Relaxed surfaces of FeMoO4Cl (P4/nmm)

Miller indices refer to the conventional cell with roughly a = 6.7 Å, c = 5.1 Å. A slab's termination, or an adsorbate's site, needn't be the most stable one. Unless it was free, the lattice is the bulk crystal's, which may come from another functional.

A (001) slab (8 Cl, 8 Fe, 8 Mo and 32 O atoms), relaxed in r2SCAN:
56
Lattice="9.4611 0 0 0 9.4617 0 0 0 27.163" pbc="T T F"
Cl 4.731 2.365 7.207
Cl 0 7.096 7.207
Fe 4.731 2.365 9.353
Fe 0 7.096 9.353
O 3.373 1.007 9.847
O 6.088 1.007 9.847
O 3.373 3.724 9.847
O 6.088 3.724 9.847
O 1.357 5.738 9.847
O 8.104 5.738 9.847
O 1.357 8.455 9.847
O 8.104 8.455 9.847
Mo 2.365 0 10.877
Mo 7.096 0 10.877
Mo 2.365 4.731 10.877
Mo 7.096 4.731 10.877
O 1.335 1.031 11.88
O 8.126 1.031 11.88
O 1.335 3.7 11.88
O 8.126 3.7 11.88
O 3.396 5.761 11.88
O 6.065 5.761 11.88
O 3.396 8.431 11.88
O 6.065 8.431 11.88
Fe 0 2.365 12.377
Fe 4.731 7.096 12.377
Cl 4.731 2.365 12.582
Cl 0 7.096 12.582
Cl 0 2.365 14.581
Cl 4.731 7.096 14.581
Fe 4.731 2.365 14.786
Fe 0 7.096 14.786
O 3.396 1.031 15.283
O 6.065 1.031 15.283
O 3.396 3.7 15.283
O 6.065 3.7 15.283
O 1.335 5.761 15.283
O 8.126 5.761 15.283
O 1.335 8.431 15.283
O 8.126 8.431 15.283
Mo 2.365 0 16.286
Mo 7.096 0 16.286
Mo 2.365 4.731 16.286
Mo 7.096 4.731 16.286
O 1.357 1.007 17.316
O 8.104 1.007 17.316
O 1.357 3.724 17.316
O 8.104 3.724 17.316
O 3.373 5.738 17.316
O 6.088 5.738 17.316
O 3.373 8.455 17.316
O 6.088 8.455 17.316
Fe 0 2.365 17.81
Fe 4.731 7.096 17.81
Cl 0 2.365 19.956
Cl 4.731 7.096 19.956

A (001) slab with H added as an adsorbate (8 Cl, 8 Fe, 1 H, 8 Mo and 32 O atoms), relaxed in r2SCAN with the first 28 atoms held:
57
Lattice="9.4611 0 0 0 9.4617 0 0 0 27.163" pbc="T T F"
Cl 4.731 2.365 5.957
Cl 0 7.096 5.957
Fe 4.731 2.365 8.103
Fe 0 7.096 8.103
O 3.373 1.007 8.597
O 6.088 1.007 8.597
O 3.373 3.724 8.597
O 6.088 3.724 8.597
O 1.357 5.738 8.597
O 8.104 5.738 8.597
O 1.357 8.455 8.597
O 8.104 8.455 8.597
Mo 2.365 0 9.627
Mo 7.096 0 9.627
Mo 2.365 4.731 9.627
Mo 7.096 4.731 9.627
O 1.335 1.031 10.63
O 8.126 1.031 10.63
O 1.335 3.7 10.63
O 8.126 3.7 10.63
O 3.396 5.761 10.63
O 6.065 5.761 10.63
O 3.396 8.431 10.63
O 6.065 8.431 10.63
Fe 0 2.365 11.127
Fe 4.731 7.096 11.127
Cl 4.731 2.365 11.332
Cl 0 7.096 11.332
Cl 0.004 2.373 13.337
Cl 4.679 7.062 13.357
Fe 4.784 2.414 13.53
Fe 9.445 7.204 13.532
O 8.053 8.551 13.842
O 3.365 1.068 13.918
O 6.162 3.823 13.866
O 1.486 5.81 13.861
O 3.479 3.768 14.194
O 1.296 8.463 14.232
O 6.049 1.153 14.28
O 8.241 5.869 14.286
Mo 7.179 0.034 15.046
Mo 2.336 4.814 14.992
Mo 7.087 4.752 15.044
Mo 2.432 0.092 15.05
O 1.203 3.876 15.895
O 5.943 5.677 16.035
O 3.55 8.581 16.023
O 8.308 0.909 16.076
O 1.546 1.189 16.109
O 7.969 3.627 16.075
O 6.312 8.393 16.119
O 3.187 5.875 16.345
Fe 0.003 2.38 16.547
Fe 4.862 7.229 16.563
H 2.971 5.697 17.274
Cl 0.135 2.574 18.689
Cl 4.683 7.084 18.724

A (001) slab (8 Cl, 8 Fe, 8 Mo and 32 O atoms), relaxed in r2SCAN with the first 28 atoms held:
56
Lattice="9.4611 0 0 0 9.4617 0 0 0 27.163" pbc="T T F"
Cl 4.731 2.365 5.957
Cl 0 7.096 5.957
Fe 4.731 2.365 8.103
Fe 0 7.096 8.103
O 3.373 1.007 8.597
O 6.088 1.007 8.597
O 3.373 3.724 8.597
O 6.088 3.724 8.597
O 1.357 5.738 8.597
O 8.104 5.738 8.597
O 1.357 8.455 8.597
O 8.104 8.455 8.597
Mo 2.365 0 9.627
Mo 7.096 0 9.627
Mo 2.365 4.731 9.627
Mo 7.096 4.731 9.627
O 1.335 1.031 10.63
O 8.126 1.031 10.63
O 1.335 3.7 10.63
O 8.126 3.7 10.63
O 3.396 5.761 10.63
O 6.065 5.761 10.63
O 3.396 8.431 10.63
O 6.065 8.431 10.63
Fe 0 2.365 11.127
Fe 4.731 7.096 11.127
Cl 4.731 2.365 11.332
Cl 0 7.096 11.332
Cl 0.006 2.372 13.33
Cl 4.729 7.098 13.331
Fe 4.735 2.378 13.54
Fe -0.001 7.108 13.54
O 3.361 0.99 13.872
O 6.12 3.76 13.851
O 1.39 5.733 13.867
O 8.07 8.485 13.862
O 6.025 1.096 14.224
O 3.451 3.664 14.201
O 8.184 5.819 14.224
O 1.283 8.403 14.194
Mo 2.407 0.042 15.019
Mo 7.06 4.697 15.02
Mo 2.328 4.774 15.018
Mo 7.133 9.427 15.026
O 8.249 0.865 16.047
O 1.498 1.146 16.043
O 7.963 3.581 16.034
O 1.215 3.856 16.023
O 5.948 5.604 16.038
O 6.215 8.319 16.039
O 3.503 8.578 16.035
O 3.237 5.869 16.052
Fe 0 2.364 16.521
Fe 4.729 7.094 16.529
Cl 0.006 2.383 18.667
Cl 4.732 7.098 18.674

A (001) slab (8 Cl, 8 Fe, 8 Mo and 32 O atoms), relaxed in HSE06+D4 with the first 28 atoms held:
56
Lattice="9.4611 0 0 0 9.4617 0 0 0 27.163" pbc="T T F"
Cl 4.731 2.365 5.957
Cl 0 7.096 5.957
Fe 4.731 2.365 8.103
Fe 0 7.096 8.103
O 3.373 1.007 8.597
O 6.088 1.007 8.597
O 3.373 3.724 8.597
O 6.088 3.724 8.597
O 1.357 5.738 8.597
O 8.104 5.738 8.597
O 1.357 8.455 8.597
O 8.104 8.455 8.597
Mo 2.365 0 9.627
Mo 7.096 0 9.627
Mo 2.365 4.731 9.627
Mo 7.096 4.731 9.627
O 1.335 1.031 10.63
O 8.126 1.031 10.63
O 1.335 3.7 10.63
O 8.126 3.7 10.63
O 3.396 5.761 10.63
O 6.065 5.761 10.63
O 3.396 8.431 10.63
O 6.065 8.431 10.63
Fe 0 2.365 11.127
Fe 4.731 7.096 11.127
Cl 4.731 2.365 11.332
Cl 0 7.096 11.332
Cl 0 2.365 13.322
Cl 4.731 7.096 13.322
Fe 4.731 2.365 13.524
Fe 0 7.096 13.524
O 3.39 1.024 14.006
O 6.072 1.024 14.006
O 3.39 3.706 14.006
O 6.072 3.706 14.006
O 1.341 5.755 14.006
O 8.12 5.755 14.006
O 1.341 8.437 14.006
O 8.12 8.437 14.006
Mo 2.365 0 14.995
Mo 7.096 0 14.995
Mo 2.365 4.731 14.995
Mo 7.096 4.731 14.995
O 1.362 1.002 16.008
O 8.099 1.002 16.008
O 1.362 3.729 16.008
O 8.099 3.729 16.008
O 3.368 5.733 16.008
O 6.093 5.733 16.008
O 3.368 8.46 16.008
O 6.093 8.46 16.008
Fe 0 2.365 16.505
Fe 4.731 7.096 16.505
Cl 0 2.365 18.646
Cl 4.731 7.096 18.646

A (001) slab with H added as an adsorbate (8 Cl, 8 Fe, 1 H, 8 Mo and 32 O atoms, net moment 1 μB), relaxed in HSE06+D4 with the first 28 atoms held:
57
Lattice="9.4611 0 0 0 9.4617 0 0 0 27.163" pbc="T T F"
Cl 4.731 2.365 5.957
Cl 0 7.096 5.957
Fe 4.731 2.365 8.103
Fe 0 7.096 8.103
O 3.373 1.007 8.597
O 6.088 1.007 8.597
O 3.373 3.724 8.597
O 6.088 3.724 8.597
O 1.357 5.738 8.597
O 8.104 5.738 8.597
O 1.357 8.455 8.597
O 8.104 8.455 8.597
Mo 2.365 0 9.627
Mo 7.096 0 9.627
Mo 2.365 4.731 9.627
Mo 7.096 4.731 9.627
O 1.335 1.031 10.63
O 8.126 1.031 10.63
O 1.335 3.7 10.63
O 8.126 3.7 10.63
O 3.396 5.761 10.63
O 6.065 5.761 10.63
O 3.396 8.431 10.63
O 6.065 8.431 10.63
Fe 0 2.365 11.127
Fe 4.731 7.096 11.127
Cl 4.731 2.365 11.332
Cl 0 7.096 11.332
Cl 0.007 2.37 13.332
Cl 4.692 7.076 13.352
Fe 4.789 2.424 13.527
Fe 9.436 7.221 13.527
O 1.508 5.8 13.815
O 8.045 8.574 13.803
O 3.307 0.962 13.929
O 6.273 3.911 13.878
O 3.464 3.793 14.234
O 1.254 8.417 14.295
O 6.079 1.145 14.367
O 8.307 5.916 14.354
Mo 7.202 0.031 15.045
Mo 2.324 4.826 14.975
Mo 2.415 0.054 15.071
Mo 7.134 4.788 15.069
O 1.19 3.896 15.869
O 5.945 5.684 16.026
O 3.554 8.563 16.03
O 8.345 0.893 16.055
O 1.561 1.194 16.096
O 7.985 3.634 16.081
O 6.341 8.386 16.108
O 3.183 5.88 16.323
Fe 0.018 2.383 16.515
Fe 4.883 7.231 16.53
H 2.961 5.719 17.249
Cl 0.151 2.569 18.654
Cl 4.708 7.096 18.689

A (101) slab (12 Cl, 12 Fe, 12 Mo and 48 O atoms), relaxed in r2SCAN+rVV10+U:
84
Lattice="8.3794 0 0 0.0012 13.4685 0 0 0 27.965" pbc="T T F"
O 3.981 1.684 7.01
O 3.982 8.418 7.01
Cl 0.752 1.68 8.061
Cl 0.753 8.414 8.061
Mo 4.16 1.681 8.673
Mo 4.161 8.416 8.673
O 5.906 1.675 8.968
O 5.907 8.41 8.968
O 3.522 0.064 9.285
O 3.531 3.302 9.289
O 3.523 6.798 9.285
O 3.532 10.036 9.289
Fe 7.719 1.686 9.731
Fe 7.719 8.42 9.731
Fe 3.5 5.051 9.983
Fe 3.501 11.785 9.983
O 7.491 3.634 10.053
O 7.51 6.475 10.083
O 7.492 10.368 10.053
O 7.51 13.209 10.083
Mo 6.922 5.049 10.918
O 5.144 5.061 10.886
O 5.145 11.795 10.886
Mo 6.923 11.783 10.918
O 0.582 1.704 11.286
O 0.583 8.439 11.286
Cl 1.96 5.051 11.59
Cl 1.96 11.786 11.59
Cl 5.936 1.693 12.103
Cl 5.936 8.427 12.103
O 7.404 5.027 12.611
O 7.405 11.762 12.611
Mo 1.087 1.683 12.968
O 2.853 1.653 13.011
Mo 1.087 8.417 12.968
O 2.853 8.387 13.011
O 0.465 0.252 13.793
O 0.514 3.119 13.818
O 0.466 6.987 13.793
O 0.515 9.853 13.818
Fe 4.59 1.684 13.879
Fe 4.59 8.418 13.879
O 4.376 3.616 14.147
Fe 0.3 5.052 14.086
O 4.376 10.351 14.147
Fe 0.301 11.786 14.086
O 4.425 6.483 14.172
O 4.425 13.217 14.172
O 2.037 5.082 14.954
Mo 3.803 5.053 14.997
O 2.038 11.816 14.954
Mo 3.804 11.787 14.997
O 5.865 1.708 15.354
O 5.866 8.442 15.354
Cl 7.334 5.042 15.862
Cl 7.335 11.777 15.862
Cl 2.93 1.684 16.375
Cl 2.931 8.418 16.375
O 4.308 5.031 16.679
O 4.308 11.765 16.679
Mo 6.347 1.686 17.047
Mo 6.348 8.42 17.047
O 8.125 1.675 17.079
O 8.126 8.409 17.079
O 5.76 0.26 17.882
O 5.778 3.102 17.913
O 5.76 6.995 17.882
O 5.779 9.836 17.912
Fe 1.39 1.684 17.982
Fe 1.391 8.419 17.982
Fe 5.551 5.049 18.234
Fe 5.552 11.784 18.234
O 1.359 3.433 18.676
O 1.368 6.672 18.68
O 1.359 10.168 18.676
O 1.369 13.406 18.68
O 7.363 5.06 18.997
O 7.364 11.794 18.997
Mo 0.73 5.054 19.292
Mo 0.73 11.788 19.292
Cl 4.138 5.056 19.904
Cl 4.139 11.79 19.904
O 0.909 5.051 20.955
O 0.91 11.785 20.955

A (100) slab (8 Cl, 8 Fe, 8 Mo and 32 O atoms), relaxed in r2SCAN+rVV10+U:
56
Lattice="8.3794 0 0 -2.4447 8.0149 0 0 0 27.5302" pbc="T T F"
O 7.439 1.564 7.205
O 2.025 5.572 7.204
Mo 6.868 0.786 8.578
O 5.053 0.911 8.568
O 2.106 3.095 8.557
Mo 1.455 4.794 8.578
O -0.36 4.919 8.568
O 5.074 7.102 8.557
Cl 5.039 3.974 8.659
Cl -0.37 7.984 8.658
Fe 3.408 1.773 8.968
Fe 6.373 5.777 8.969
O 7.534 1.668 9.99
O 2.12 5.676 9.99
O 3.525 1.949 10.842
O 6.492 5.955 10.842
Fe 7.699 1.914 11.878
Fe 2.287 5.922 11.878
O 0.775 0.602 11.982
O 6.023 2.928 11.959
Cl 0.684 3.758 11.973
O 3.743 4.611 11.982
O 0.611 6.935 11.959
Cl 3.651 7.766 11.973
Mo 4.273 2.94 12.12
Mo -1.14 6.947 12.12
O 3.798 2.277 13.67
O -1.614 6.284 13.67
O 7.549 1.73 13.86
O 2.137 5.738 13.86
Mo 7.074 1.067 15.41
Mo 1.662 5.075 15.41
O 2.192 3.405 15.548
O 5.159 7.412 15.549
Cl 2.283 0.249 15.557
O 5.323 1.08 15.571
Cl 5.251 4.256 15.558
O -0.088 5.088 15.571
Fe 3.648 2.093 15.652
Fe -1.765 6.101 15.652
O -0.558 2.059 16.688
O 2.41 6.067 16.688
O 3.813 2.34 17.541
O -1.598 6.347 17.541
Fe -0.441 2.234 18.562
Fe 2.529 6.245 18.561
Cl 6.308 0.033 18.871
Cl 0.893 4.038 18.872
O 0.862 0.912 18.973
O 6.294 3.096 18.962
Mo 4.478 3.222 18.953
O 3.828 4.921 18.973
O 0.883 7.104 18.962
Mo -0.932 7.229 18.953
O 3.908 2.443 20.326
O -1.502 6.45 20.326

A (001) slab (12 Cl, 12 Fe, 12 Mo and 48 O atoms), relaxed in r2SCAN+rVV10+U:
84
Lattice="9.5242 0 0 0 9.5231 0 0 0 31.6833" pbc="T T F"
Cl 7.143 0 7.005
Cl 2.381 4.762 7.004
Fe 7.143 0 9.159
Fe 2.381 4.762 9.159
O 5.769 1.374 9.623
O 8.518 1.374 9.623
O 1.007 3.388 9.623
O 3.755 3.388 9.623
O 1.007 6.135 9.623
O 3.755 6.135 9.623
O 5.769 8.149 9.623
O 8.518 8.149 9.623
Mo 0 2.381 10.65
Mo 4.762 2.381 10.65
Mo 0 7.142 10.65
Mo 4.762 7.142 10.65
O 1.037 1.344 11.644
O 3.725 1.344 11.644
O 5.799 3.418 11.644
O 8.487 3.418 11.644
O 5.799 6.105 11.644
O 8.487 6.105 11.644
O 1.037 8.179 11.644
O 3.725 8.179 11.644
Fe 2.381 0 12.104
Fe 7.143 4.762 12.104
Cl 7.143 0 12.223
Cl 2.381 4.762 12.224
Cl 2.381 0 14.332
Cl 7.143 4.762 14.332
Fe 7.143 0 14.46
Fe 2.381 4.762 14.46
O 5.775 1.369 14.81
O 8.512 1.369 14.81
O 1.012 3.393 14.81
O 3.75 3.393 14.81
O 1.012 6.13 14.81
O 3.75 6.13 14.81
O 5.775 8.154 14.81
O 8.512 8.154 14.81
Mo 0 2.381 15.842
Mo 4.762 2.381 15.842
Mo 0 7.142 15.842
Mo 4.762 7.142 15.842
O 1.012 1.369 16.873
O 3.75 1.369 16.873
O 5.775 3.393 16.873
O 8.512 3.393 16.873
O 5.775 6.13 16.873
O 8.512 6.13 16.873
O 1.012 8.154 16.873
O 3.75 8.154 16.873
Fe 2.381 0 17.223
Fe 7.143 4.762 17.224
Cl 7.143 0 17.351
Cl 2.381 4.762 17.351
Cl 2.381 0 19.46
Cl 7.143 4.762 19.46
Fe 7.143 0 19.579
Fe 2.381 4.762 19.579
O 5.799 1.344 20.039
O 8.487 1.344 20.039
O 1.037 3.418 20.039
O 3.725 3.418 20.039
O 1.037 6.105 20.039
O 3.725 6.105 20.039
O 5.799 8.18 20.039
O 8.487 8.18 20.039
Mo 0 2.381 21.033
Mo 4.762 2.381 21.033
Mo 0 7.142 21.033
Mo 4.762 7.142 21.033
O 1.007 1.374 22.061
O 3.755 1.374 22.061
O 5.769 3.388 22.061
O 8.518 3.388 22.061
O 5.769 6.135 22.061
O 8.518 6.135 22.061
O 1.007 8.15 22.061
O 3.755 8.15 22.061
Fe 2.381 0 22.525
Fe 7.143 4.762 22.524
Cl 2.381 0 24.679
Cl 7.143 4.762 24.678

A (110) slab (12 Cl, 12 Fe, 12 Mo and 48 O atoms), relaxed in r2SCAN+rVV10+U:
84
Lattice="9.5231 0 0 0 9.9729 0 0 0 28.8663" pbc="T T F"
Cl 0 4.25 7.303
Cl 0 9.237 7.303
O 3.323 4.694 8.475
O 6.2 4.694 8.475
O 3.323 9.681 8.473
O 6.2 9.681 8.473
O 1.416 1.743 8.87
O 8.107 1.743 8.87
O 1.417 6.728 8.869
O 8.107 6.728 8.869
Fe 0 2.995 9.069
Fe 0 7.98 9.068
Mo 2.35 0.43 9.628
Mo 7.173 0.43 9.628
Mo 2.35 5.417 9.629
Mo 7.173 5.417 9.629
O 1.251 4.095 10.362
O 8.272 4.095 10.362
O 1.252 9.08 10.36
O 8.271 9.08 10.36
O 3.357 1.153 10.899
O 6.166 1.153 10.899
O 3.357 6.142 10.899
O 6.166 6.142 10.899
Cl 0 1.654 11.903
Fe 0 4.094 11.919
Cl 0 6.64 11.904
Fe 0 9.079 11.917
Cl 4.762 3.708 12.147
Fe 4.762 1.433 12.178
Fe 4.762 6.418 12.179
Cl 4.762 8.694 12.152
O 1.396 4.156 13.244
O 8.127 4.156 13.244
O 1.397 9.143 13.241
O 8.126 9.143 13.241
O 3.402 1.194 13.608
O 6.121 1.194 13.608
O 3.402 6.178 13.608
O 6.121 6.178 13.608
Mo 2.418 0.001 14.432
Mo 7.105 0.001 14.432
Mo 2.418 4.986 14.434
Mo 7.105 4.986 14.434
O 3.402 3.793 15.258
O 6.121 3.793 15.258
O 3.402 8.781 15.258
O 6.121 8.781 15.258
O 1.396 0.831 15.622
O 8.127 0.831 15.622
O 1.397 5.816 15.625
O 8.126 5.816 15.625
Cl 4.762 1.279 16.719
Fe 4.762 3.554 16.688
Cl 4.762 6.265 16.714
Fe 4.762 8.541 16.687
Fe 0 0.892 16.948
Fe 0 5.88 16.95
Cl 0 3.333 16.963
Cl 0 8.319 16.962
O 3.357 3.834 17.968
O 6.166 3.834 17.968
O 3.357 8.817 17.968
O 6.166 8.817 17.968
O 1.251 0.892 18.504
O 8.272 0.892 18.504
O 1.252 5.879 18.507
O 8.271 5.879 18.507
Mo 2.35 4.556 19.239
Mo 7.173 4.556 19.239
Mo 2.35 9.542 19.237
Mo 7.173 9.542 19.237
Fe 0 1.992 19.797
Fe 0 6.979 19.799
O 1.416 3.243 19.996
O 8.107 3.243 19.996
O 1.417 8.231 19.998
O 8.107 8.231 19.998
O 3.323 0.293 20.391
O 6.2 0.293 20.391
O 3.323 5.278 20.393
O 6.2 5.278 20.393
Cl 0 0.737 21.563
Cl 0 5.722 21.564

A (102) slab (20 Cl, 20 Fe, 20 Mo and 80 O atoms), relaxed in r2SCAN+rVV10+U:
140
Lattice="13.4685 0 0 -6.7357 14.3619 0 0 0 29.4503" pbc="T T F"
Cl -1.685 9.412 7.124
Cl 4.987 9.368 7.121
O -1.696 4.199 7.683
O 5.07 4.228 7.686
O -1.725 6.63 8.946
O 4.916 6.632 9.002
Fe -1.654 8.587 9.115
Fe 5.064 8.588 9.128
Mo -1.702 4.885 9.209
Mo 5.025 4.883 9.226
O 7.031 8.297 9.377
O 0.308 8.369 9.432
Cl 5.13 1.417 9.519
Cl 11.746 1.432 9.511
O -3.611 8.516 9.54
O 3.131 8.626 9.642
O 3.418 4.384 9.983
O -0.075 4.491 9.991
O 6.661 4.542 10.011
O 10.144 4.472 9.985
O -1.556 10.189 10.323
O 5.285 10.207 10.296
Mo 1.677 8.168 10.504
Mo 8.406 8.175 10.452
Fe 1.679 4.629 10.657
Fe 8.413 4.686 10.688
O 1.783 6.471 11.039
O 8.484 6.523 11.124
O -1.885 12.89 11.211
O 4.928 12.898 11.205
Fe 5.061 0.484 11.49
Fe 11.776 0.496 11.48
O 8.243 9.36 11.748
Mo -1.695 11.216 11.743
Mo 5.063 11.214 11.721
O 6.99 0.128 11.847
O 0.259 0.229 11.793
O 3.116 0.52 11.916
O 1.475 9.215 11.905
O 9.845 0.452 11.963
Cl -1.642 7.448 11.958
Cl 5.101 7.514 12
O 3.572 10.74 12.548
Cl 8.406 3.537 12.593
Cl 1.654 3.553 12.606
O 5.23 2.049 12.686
O 11.924 2.055 12.68
O -3.117 10.726 12.673
O -0.225 11.072 12.719
Mo 1.683 0.019 12.804
O 6.464 11.035 12.785
Mo 1.679 14.338 12.869
Fe 1.679 10.735 13.09
Fe 8.407 10.751 13.074
O -4.895 12.66 13.187
O 1.859 12.641 13.332
O -1.863 4.709 13.688
O 4.893 4.72 13.664
Fe -1.678 6.621 14.028
Fe 5.054 6.631 14.047
Mo 5.053 3.024 14.139
Mo 11.773 3.011 14.147
O 1.523 0.923 14.311
O 8.237 0.933 14.342
O 0.257 6.333 14.286
O 6.99 6.355 14.301
Cl -1.726 13.694 14.337
O 3.117 6.644 14.415
O 9.853 6.666 14.393
Cl 5.065 13.71 14.366
O 3.615 2.524 15.035
O 10.348 2.503 15.057
O -0.257 2.813 15.15
O -1.504 8.235 15.109
O 5.21 8.245 15.139
Cl 1.723 9.836 15.113
Cl 8.4 9.82 15.084
O 6.476 2.835 15.164
Mo 1.68 6.144 15.312
Mo 8.428 6.157 15.304
Fe 1.678 2.537 15.403
Fe 8.411 2.547 15.423
O 1.84 4.448 15.786
O 8.595 4.459 15.762
O -1.862 10.889 16.118
O 4.892 10.87 16.263
Fe -1.682 12.795 16.36
Fe 5.059 12.779 16.376
Mo 5.05 9.149 16.646
Mo -1.682 9.192 16.581
O 0.222 12.458 16.731
O 7.002 12.495 16.665
Cl 5.079 5.615 16.844
O 1.503 7.119 16.764
O 8.277 7.113 16.771
O 3.114 12.804 16.777
Cl -1.673 5.631 16.857
O -3.575 12.79 16.902
Cl 1.632 1.654 17.45
Cl 8.375 1.72 17.492
O 3.617 8.648 17.534
O -3.113 8.716 17.488
O -1.478 14.315 17.545
O -0.257 9.04 17.603
O 6.474 8.939 17.657
Mo -5.066 12.316 17.73
Mo 1.692 12.314 17.707
O 5.222 14.17 17.702
Fe 1.672 8.684 17.961
Fe 8.425 8.672 17.97
O -4.931 10.632 18.245
O 1.882 10.64 18.24
O 11.717 2.645 18.326
O 4.95 2.697 18.412
Fe -1.68 4.482 18.763
Fe 5.054 4.539 18.794
Mo 5.056 1 18.947
Mo 11.795 0.993 18.998
O 1.553 13.341 19.127
O -5.288 13.323 19.154
O 0.072 4.626 19.439
O 6.808 4.677 19.46
O 10.058 4.696 19.465
O 3.315 4.784 19.468
O 3.602 0.542 19.808
O 10.343 0.652 19.911
Cl 8.456 7.736 19.939
Cl 1.603 7.751 19.931
O 6.425 0.799 20.018
O -0.298 0.871 20.073
Mo 1.708 4.285 20.225
Mo 8.435 4.283 20.241
Fe 1.669 0.58 20.322
Fe 8.387 0.581 20.335
O 1.817 2.536 20.448
O 8.458 2.538 20.505
O 1.662 4.94 21.764
O 8.428 4.969 21.768
Cl 1.682 14.118 22.326
Cl -4.99 14.162 22.329
